Relaxed structures from a DFT study of Ni on Si's site at the 30° Shockley partial in Si (Fd-3m)

They can include metastable forms and reference structures, such as a clean host or a free molecule. Learned potentials proposed many of the starting structures, and made any amorphous part.

The defect in the perfect supercell (NiSi575, charge -2, net moment 2 μB), relaxed in r2SCAN:
576
Lattice="20.0042 -18.8602 0 20.0042 18.8602 0 0 0 15.3993" pbc="T T T"
Si 20.005 -16.504 0
Si 22.226 -15.716 -0.001
Si 15.558 -13.367 0
Si 17.779 -12.577 -0.001
Si 11.113 -10.22 0
Si 17.781 -10.218 -0.001
Si 13.335 -9.432 -0.001
Si 13.335 -7.073 -0.001
Si 8.891 -6.286 0
Si 8.891 -3.927 0
Si 15.558 -3.928 -0.002
Si 4.445 -3.142 0.002
Si 11.113 -3.139 -0.001
Si 4.447 -0.783 0
Si 11.114 -0.781 -0.001
Si 17.781 -0.783 -0.001
Si 37.786 -0.791 0.001
Si -0.002 -0.001 0.001
Si 6.669 0.006 0
Si 13.336 0.008 -0.001
Si 20.005 0.001 -0.002
Si 33.339 2.341 0
Si 20.003 2.359 0
Si 26.673 2.351 -0.001
Si 22.227 3.144 0
Si 28.897 3.135 -0.001
Si 35.56 3.135 0
Si 15.559 3.154 0
Si 15.554 5.512 0
Si 22.225 5.502 0.002
Si 28.895 5.494 0
Si 17.779 6.294 0.003
Si 24.449 6.286 0.001
Si 31.117 6.282 0
Si 24.449 8.644 0.002
Si 17.776 8.652 0.003
Si 20.001 9.433 0.004
Si 26.672 9.429 0.001
Si 13.354 9.498 0.006
Si 20.004 11.791 0.006
Si 26.673 11.788 0.002
Si 15.598 12.562 0.046
Si 22.227 12.573 0.004
Si 22.227 14.932 0.003
Si 17.774 15.713 0.004
Si 18.89 -15.72 1.925
Si 18.893 -13.362 1.924
Si 25.567 -13.352 1.921
Si 14.446 -12.578 1.924
Si 21.115 -12.573 1.923
Si 14.447 -10.22 1.924
Si 21.117 -10.215 1.922
Si 27.795 -10.203 1.913
Si 10.002 -9.432 1.925
Si 16.669 -9.431 1.923
Si 23.339 -9.429 1.92
Si 30.019 -9.412 1.906
Si 10.002 -7.073 1.925
Si 16.668 -7.073 1.923
Si 23.338 -7.07 1.922
Si 30.034 -7.055 1.875
Si 12.223 -6.286 1.924
Si 18.89 -6.287 1.922
Si 25.561 -6.29 1.913
Si 32.277 -6.303 1.885
Si 5.557 -3.928 1.927
Si 12.225 -3.927 1.924
Si 18.893 -3.929 1.923
Si 25.568 -3.932 1.918
Si 32.227 -3.947 1.906
Si 27.795 -3.154 1.907
Si 34.45 -3.157 1.92
Si 7.78 -3.14 1.925
Si 14.447 -3.14 1.923
Si 21.116 -3.144 1.921
Si 1.113 -0.786 1.926
Si 7.781 -0.782 1.924
Si 14.447 -0.781 1.923
Si 21.116 -0.786 1.923
Si 27.788 -0.796 1.919
Si 34.449 -0.799 1.923
Si 3.334 0.002 1.926
Si 10.003 0.008 1.923
Si 16.67 0.005 1.924
Si 23.34 -0.002 1.922
Si 30.014 -0.015 1.915
Si 36.671 -0.007 1.925
Si 30.007 2.344 1.923
Si 3.337 2.36 1.924
Si 10.004 2.366 1.922
Si 16.668 2.363 1.925
Si 23.338 2.356 1.924
Si 36.673 2.351 1.925
Si 5.559 3.15 1.923
Si 18.892 3.147 1.925
Si 25.562 3.14 1.923
Si 32.229 3.134 1.923
Si 12.225 3.16 1.921
Si 12.225 5.52 1.915
Si 18.89 5.505 1.927
Si 25.561 5.498 1.926
Si 32.228 5.493 1.925
Si 7.785 6.299 1.918
Si 14.452 6.297 1.931
Si 21.114 6.289 1.927
Si 27.784 6.283 1.925
Si 21.114 8.647 1.929
Si 27.784 8.642 1.926
Si 14.444 8.653 1.918
Si 16.671 9.434 1.934
Si 23.338 9.431 1.928
Si 23.34 11.789 1.93
Si 18.919 12.572 1.949
Si 25.562 12.574 1.927
Si 18.894 14.93 1.929
Si 21.115 15.717 1.929
Si 16.708 11.791 1.952
Si 20.004 -16.504 3.85
Si 22.227 -15.716 3.849
Si 15.558 -13.364 3.85
Si 22.229 -13.358 3.848
Si 17.78 -12.576 3.849
Si 24.452 -12.569 3.846
Si 11.113 -10.22 3.85
Si 17.781 -10.218 3.848
Si 24.455 -10.211 3.844
Si 13.335 -9.432 3.849
Si 20.003 -9.43 3.847
Si 26.68 -9.425 3.839
Si 13.334 -7.073 3.848
Si 20.001 -7.072 3.847
Si 26.685 -7.067 3.834
Si 15.554 -6.286 3.847
Si 22.224 -6.288 3.845
Si 28.916 -6.291 3.813
Si 15.557 -3.927 3.848
Si 22.229 -3.929 3.846
Si 28.901 -3.933 3.838
Si 31.128 -3.156 3.837
Si 11.114 -3.14 3.849
Si 17.78 -3.141 3.847
Si 24.454 -3.147 3.842
Si 11.114 -0.781 3.848
Si 17.781 -0.783 3.848
Si 24.452 -0.788 3.846
Si 31.118 -0.798 3.846
Si 6.669 0.005 3.85
Si 13.336 0.008 3.848
Si 20.004 0.002 3.848
Si 26.677 -0.006 3.844
Si 33.341 -0.01 3.849
Si 33.339 2.348 3.85
Si 6.671 2.363 3.848
Si 13.335 2.367 3.847
Si 26.673 2.352 3.848
Si 22.227 3.144 3.85
Si 28.897 3.137 3.848
Si 8.893 3.152 3.847
Si 8.895 5.511 3.845
Si 28.895 5.495 3.85
Si 11.117 6.301 3.844
Si 31.117 6.282 3.85
Si 11.117 8.659 3.838
Si 13.343 9.44 3.849
Si 13.329 11.797 3.849
Si 8.892 -6.286 3.85
Si 8.892 -3.927 3.85
Si 35.559 -3.934 3.851
Si 4.446 -3.142 3.852
Si 4.447 -0.784 3.851
Si 37.784 -0.791 3.851
Si 20.003 2.36 3.85
Si 15.56 3.148 3.853
Si 35.561 3.138 3.85
Si 15.558 5.504 3.854
Si 22.226 5.502 3.852
Si 17.782 6.29 3.855
Si 24.45 6.286 3.851
Si 17.78 8.647 3.856
Si 24.449 8.644 3.853
Si 20.005 9.431 3.857
Si 26.673 9.429 3.851
Si 20.023 11.79 3.869
Si 26.674 11.788 3.852
Si 15.561 12.568 3.86
Si 22.24 12.573 3.863
Si 22.229 14.932 3.854
Si 17.778 15.712 3.853
Si 20.002 18.858 3.851
Si 18.891 -15.72 5.775
Si 18.893 -13.362 5.774
Si 25.564 -13.355 5.772
Si 14.446 -12.578 5.775
Si 21.115 -12.573 5.773
Si 14.446 -10.219 5.774
Si 21.117 -10.215 5.771
Si 27.788 -10.208 5.768
Si 10.002 -9.432 5.775
Si 16.668 -9.431 5.773
Si 23.34 -9.429 5.769
Si 10.003 -7.074 5.775
Si 16.664 -7.073 5.771
Si 23.341 -7.071 5.766
Si 30.009 -7.065 5.758
Si 12.224 -6.286 5.774
Si 18.884 -6.286 5.769
Si 25.568 -6.289 5.762
Si 32.238 -6.293 5.787
Si 5.558 -3.928 5.777
Si 12.225 -3.927 5.774
Si 18.891 -3.928 5.772
Si 25.565 -3.93 5.768
Si 32.225 -3.935 5.775
Si 27.791 -3.15 5.767
Si 34.451 -3.153 5.78
Si 7.78 -3.14 5.775
Si 14.447 -3.139 5.773
Si 21.115 -3.143 5.77
Si 1.11 -0.787 5.777
Si 7.781 -0.782 5.775
Si 14.447 -0.781 5.773
Si 21.116 -0.785 5.772
Si 27.786 -0.792 5.77
Si 34.448 -0.794 5.777
Si 3.333 0.001 5.776
Si 10.003 0.006 5.774
Si 16.671 0.002 5.775
Si 23.34 -0.001 5.771
Si 30.01 -0.009 5.773
Si 36.671 -0.006 5.777
Si 30.006 2.349 5.774
Si 3.335 2.359 5.774
Si 10.004 2.364 5.773
Si 16.669 2.359 5.777
Si 23.338 2.357 5.774
Si 36.672 2.352 5.776
Si 5.558 3.148 5.773
Si 18.893 3.146 5.777
Si 25.562 3.141 5.773
Si 32.229 3.136 5.776
Si 12.226 3.153 5.773
Si 12.224 5.511 5.772
Si 18.891 5.503 5.78
Si 25.561 5.499 5.775
Si 32.228 5.494 5.775
Si 7.782 6.294 5.771
Si 14.448 6.296 5.778
Si 21.115 6.288 5.778
Si 27.784 6.284 5.775
Si 21.115 8.646 5.781
Si 27.784 8.642 5.776
Si 14.442 8.654 5.781
Si 10.008 9.437 5.768
Si 16.668 9.434 5.781
Si 23.339 9.43 5.779
Si 16.663 11.792 5.791
Si 23.348 11.788 5.785
Si 18.891 12.571 5.785
Si 25.568 12.574 5.781
Si 18.89 14.929 5.781
Si 21.113 15.715 5.779
Si 20.003 -16.506 7.7
Si 22.225 -15.717 7.699
Si 15.557 -13.365 7.7
Si 22.228 -13.359 7.698
Si 17.779 -12.576 7.699
Si 24.45 -12.571 7.697
Si 11.113 -10.22 7.7
Si 17.78 -10.218 7.697
Si 24.452 -10.213 7.695
Si 13.335 -9.432 7.7
Si 20.002 -9.431 7.696
Si 26.675 -9.426 7.695
Si 13.335 -7.073 7.7
Si 19.995 -7.073 7.69
Si 26.673 -7.068 7.691
Si 8.894 -6.286 7.702
Si 15.556 -6.286 7.698
Si 22.215 -6.287 7.685
Si 28.902 -6.291 7.691
Si 8.892 -3.928 7.7
Si 15.558 -3.927 7.698
Si 22.226 -3.929 7.694
Si 28.897 -3.933 7.696
Si 35.554 -3.934 7.712
Si 31.124 -3.155 7.708
Si 4.444 -3.143 7.702
Si 11.114 -3.14 7.699
Si 17.781 -3.142 7.698
Si 24.451 -3.145 7.694
Si 4.446 -0.785 7.701
Si 11.114 -0.781 7.699
Si 17.781 -0.785 7.7
Si 24.451 -0.787 7.695
Si 31.116 -0.797 7.702
Si 37.782 -0.792 7.704
Si 6.668 0.004 7.7
Si 13.336 0.007 7.699
Si 20.005 0.001 7.699
Si 26.675 -0.003 7.696
Si 33.339 -0.011 7.705
Si 33.338 2.348 7.702
Si 6.67 2.362 7.699
Si 13.336 2.365 7.7
Si 20.004 2.359 7.701
Si 26.673 2.354 7.697
Si 22.228 3.143 7.7
Si 28.897 3.138 7.7
Si 35.56 3.137 7.701
Si 8.892 3.151 7.698
Si 15.559 3.151 7.701
Si 8.893 5.509 7.698
Si 15.554 5.51 7.707
Si 22.227 5.501 7.702
Si 28.895 5.496 7.7
Si 11.115 6.299 7.699
Si 17.779 6.293 7.704
Si 24.451 6.285 7.701
Si 31.118 6.282 7.701
Si 24.45 8.643 7.703
Si 11.113 8.657 7.701
Si 17.774 8.651 7.71
Si 13.338 9.441 7.711
Si 20 9.432 7.705
Si 26.674 9.429 7.702
Si 13.32 11.798 7.733
Si 20.001 11.79 7.712
Si 26.678 11.787 7.704
Si 15.551 12.568 7.72
Si 22.226 12.573 7.705
Si 22.226 14.931 7.704
Si 17.774 15.71 7.707
Si 20 18.857 7.702
Si 18.889 -15.721 9.625
Si 18.891 -13.363 9.624
Si 25.563 -13.355 9.623
Si 14.446 -12.578 9.625
Si 21.113 -12.575 9.623
Si 14.447 -10.22 9.624
Si 21.114 -10.217 9.621
Si 27.788 -10.207 9.622
Si 10.003 -9.432 9.626
Si 16.669 -9.432 9.623
Si 23.335 -9.43 9.619
Si 30.01 -9.417 9.628
Si 10.004 -7.073 9.626
Si 16.669 -7.073 9.623
Si 23.319 -7.072 9.607
Si 30.006 -7.058 9.625
Si 12.225 -6.286 9.625
Si 18.891 -6.287 9.621
Si 25.534 -6.289 9.604
Si 5.557 -3.928 9.626
Si 12.225 -3.927 9.624
Si 18.893 -3.929 9.622
Si 25.561 -3.931 9.617
Si 32.215 -3.947 9.642
Si 34.441 -3.16 9.642
Si 7.78 -3.141 9.625
Si 14.447 -3.14 9.623
Si 21.116 -3.144 9.621
Si 27.788 -3.148 9.624
Si 1.109 -0.788 9.627
Si 7.781 -0.783 9.624
Si 14.447 -0.781 9.624
Si 21.116 -0.786 9.623
Si 27.785 -0.791 9.619
Si 34.446 -0.802 9.632
Si 3.332 0 9.625
Si 10.003 0.006 9.624
Si 16.67 0.005 9.624
Si 23.34 -0.002 9.622
Si 30.011 -0.013 9.632
Si 36.667 -0.009 9.629
Si 30.006 2.345 9.624
Si 36.671 2.349 9.627
Si 3.334 2.358 9.624
Si 10.003 2.365 9.624
Si 16.668 2.363 9.626
Si 23.339 2.356 9.624
Si 5.556 3.147 9.624
Si 18.892 3.147 9.625
Si 25.563 3.14 9.624
Si 32.228 3.134 9.628
Si 12.225 3.155 9.624
Si 12.224 5.514 9.627
Si 18.89 5.505 9.628
Si 25.561 5.498 9.626
Si 32.228 5.492 9.626
Si 7.781 6.295 9.623
Si 14.445 6.306 9.63
Si 21.114 6.289 9.627
Si 27.785 6.283 9.626
Si 21.113 8.647 9.63
Si 27.784 8.641 9.626
Si 16.66 9.439 9.633
Si 23.337 9.43 9.627
Si 23.339 11.789 9.629
Si 18.88 12.57 9.635
Si 25.562 12.574 9.627
Si 18.887 14.928 9.633
Si 21.11 15.714 9.628
Si 32.244 -6.305 9.692
Si 14.431 8.667 9.651
Si 16.65 11.797 9.658
Si 22.224 -15.718 11.549
Si 22.226 -13.361 11.548
Si 17.779 -12.577 11.549
Si 24.447 -12.573 11.547
Si 17.781 -10.219 11.548
Si 24.45 -10.216 11.544
Si 13.336 -9.432 11.549
Si 20.003 -9.431 11.547
Si 26.669 -9.426 11.546
Si 13.336 -7.073 11.549
Si 20.002 -7.073 11.546
Si 26.636 -7.07 11.52
Si 15.558 -6.286 11.548
Si 22.224 -6.288 11.544
Si 28.842 -6.298 11.529
Si 15.559 -3.928 11.548
Si 22.228 -3.93 11.546
Si 28.903 -3.942 11.539
Si 11.114 -3.139 11.549
Si 17.782 -3.142 11.547
Si 24.453 -3.147 11.546
Si 11.114 -0.781 11.549
Si 17.782 -0.784 11.549
Si 24.452 -0.789 11.547
Si 6.668 0.004 11.549
Si 13.336 0.008 11.549
Si 20.005 0.001 11.548
Si 26.677 -0.006 11.548
Si 6.67 2.362 11.549
Si 13.335 2.367 11.549
Si 20.003 2.359 11.55
Si 26.673 2.351 11.549
Si 22.227 3.143 11.549
Si 8.892 3.154 11.548
Si 8.895 5.512 11.549
Si 11.114 6.312 11.549
Si 20.002 -16.507 11.55
Si 15.557 -13.367 11.55
Si 11.113 -10.22 11.55
Si 8.891 -6.286 11.55
Si 8.892 -3.927 11.55
Si 35.551 -3.947 11.572
Si 31.14 -3.186 11.598
Si 4.444 -3.143 11.551
Si 4.446 -0.785 11.55
Si 31.116 -0.824 11.552
Si 37.781 -0.795 11.555
Si 33.334 -0.02 11.559
Si 33.338 2.339 11.552
Si 28.897 3.135 11.55
Si 35.559 3.134 11.552
Si 15.558 3.154 11.55
Si 15.554 5.512 11.554
Si 22.226 5.501 11.551
Si 28.895 5.494 11.55
Si 17.779 6.295 11.552
Si 24.45 6.286 11.551
Si 31.118 6.282 11.55
Si 24.449 8.644 11.552
Si 11.119 8.67 11.56
Si 17.774 8.653 11.557
Si 20 9.433 11.554
Si 26.672 9.429 11.551
Si 13.327 9.504 11.567
Si 20.003 11.791 11.556
Si 26.673 11.788 11.552
Si 15.494 12.555 11.575
Si 22.226 12.573 11.552
Si 22.226 14.931 11.553
Si 17.766 15.707 11.556
Si 19.998 18.855 11.552
Si 13.23 11.869 11.729
Si 30.053 -7.002 13.382
Si 18.889 -15.721 13.475
Si 18.892 -13.363 13.474
Si 25.562 -13.359 13.472
Si 14.446 -12.578 13.475
Si 21.114 -12.574 13.473
Si 14.447 -10.22 13.474
Si 21.117 -10.216 13.472
Si 27.796 -10.208 13.467
Si 10.002 -9.432 13.475
Si 16.669 -9.432 13.473
Si 23.339 -9.429 13.47
Si 29.996 -9.363 13.458
Si 10.002 -7.073 13.475
Si 16.669 -7.073 13.473
Si 23.338 -7.07 13.47
Si 12.224 -6.286 13.474
Si 18.891 -6.287 13.472
Si 25.56 -6.291 13.467
Si 32.23 -4.151 13.467
Si 5.557 -3.928 13.476
Si 12.225 -3.927 13.474
Si 18.893 -3.929 13.472
Si 25.567 -3.932 13.469
Si 27.794 -3.155 13.467
Si 34.395 -3.189 13.483
Si 7.779 -3.14 13.475
Si 14.447 -3.14 13.473
Si 21.117 -3.144 13.471
Si 1.11 -0.789 13.476
Si 7.781 -0.782 13.474
Si 14.447 -0.781 13.473
Si 21.116 -0.786 13.473
Si 27.788 -0.798 13.471
Si 34.447 -0.825 13.478
Si 3.331 -0.001 13.475
Si 10.003 0.008 13.473
Si 16.67 0.005 13.473
Si 23.341 -0.002 13.472
Si 30.014 -0.017 13.473
Si 36.662 -0.013 13.477
Si 30.007 2.342 13.474
Si 36.672 2.346 13.475
Si 3.333 2.356 13.474
Si 10.004 2.367 13.473
Si 16.669 2.363 13.475
Si 23.339 2.356 13.474
Si 5.554 3.145 13.473
Si 18.892 3.148 13.475
Si 25.562 3.14 13.474
Si 32.228 3.134 13.475
Si 12.225 3.159 13.473
Si 12.225 5.518 13.472
Si 18.89 5.506 13.477
Si 25.561 5.498 13.475
Si 32.228 5.492 13.475
Si 7.775 6.297 13.47
Si 14.446 6.312 13.476
Si 21.114 6.289 13.476
Si 27.784 6.283 13.475
Si 21.113 8.647 13.478
Si 27.784 8.641 13.476
Si 14.432 8.67 13.479
Si 16.661 9.442 13.48
Si 23.337 9.431 13.477
Si 16.661 11.801 13.484
Si 23.339 11.789 13.478
Si 18.886 12.57 13.479
Si 25.561 12.574 13.476
Si 18.889 14.928 13.479
Si 21.111 15.714 13.477
Ni 32.169 -6.375 13.585
Si 28.915 -6.302 15.332
Si 31.149 -3.189 15.347
Si 13.388 11.858 15.325
Si 22.229 -13.358 15.398
Si 24.45 -12.569 15.396
Si 24.456 -10.211 15.395
Si 20.003 -9.431 15.397
Si 26.676 -9.422 15.387
Si 20.003 -7.073 15.397
Si 26.685 -7.064 15.392
Si 15.557 -6.286 15.398
Si 22.225 -6.288 15.395
Si 22.229 -3.93 15.396
Si 28.914 -3.946 15.387
Si 35.563 -3.942 15.394
Si 17.781 -3.142 15.397
Si 24.454 -3.147 15.393
Si 24.452 -0.789 15.397
Si 31.121 -0.824 15.393
Si 26.677 -0.007 15.394
Si 33.337 -0.017 15.394
Si 6.673 2.365 15.397
Si 13.336 2.367 15.397
Si 8.895 3.159 15.397
Si 8.9 5.519 15.392
Si 11.119 6.33 15.39
Si 11.13 8.695 15.37
